Relaxed surfaces of Ta17Zr4Mn16 (I4/mmm)

Miller indices refer to the conventional cell with roughly a = 3.0 Å, c = 120.9 Å. A slab's termination, or an adsorbate's site, needn't be the most stable one. Unless it was free, the lattice is the bulk crystal's, which may come from another functional.

A (001) slab (16 Mn, 17 Ta and 4 Zr atoms), relaxed in r2SCAN with the first 32 atoms held:
37
Lattice="3.0473 0 0 0 3.0473 0 0 0 73.0064" pbc="T T F"
Ta 1.524 1.524 12.635
Mn 0 0 14.147
Ta 1.524 1.524 15.675
Mn 0 0 17.194
Ta 1.524 1.524 18.718
Mn 0 0 20.238
Ta 1.524 1.524 21.762
Mn 0 0 23.282
Ta 1.524 1.524 24.805
Mn 0 0 26.327
Ta 1.524 1.524 27.849
Mn 0 0 29.371
Ta 1.524 1.524 30.894
Mn 0 0 32.416
Ta 1.524 1.524 33.938
Mn 0 0 35.46
Ta 1.524 1.524 36.982
Mn 0 0 38.505
Ta 1.524 1.524 40.027
Mn 0 0 41.549
Ta 1.524 1.524 43.072
Mn 0 0 44.594
Ta 1.524 1.524 46.115
Mn 0 0 47.638
Ta 1.524 1.524 49.158
Mn 0 0 50.682
Ta 1.524 1.524 52.202
Mn 0 0 53.729
Ta 1.524 1.524 55.241
Mn 0 0 56.779
Ta 1.524 1.524 58.27
Zr 0 0 60.376
Zr 0 0 7.571
Ta 1.524 1.524 9.602
Mn 0 0 11.104
Zr 1.524 1.524 63.227
Zr 0 0 65.427
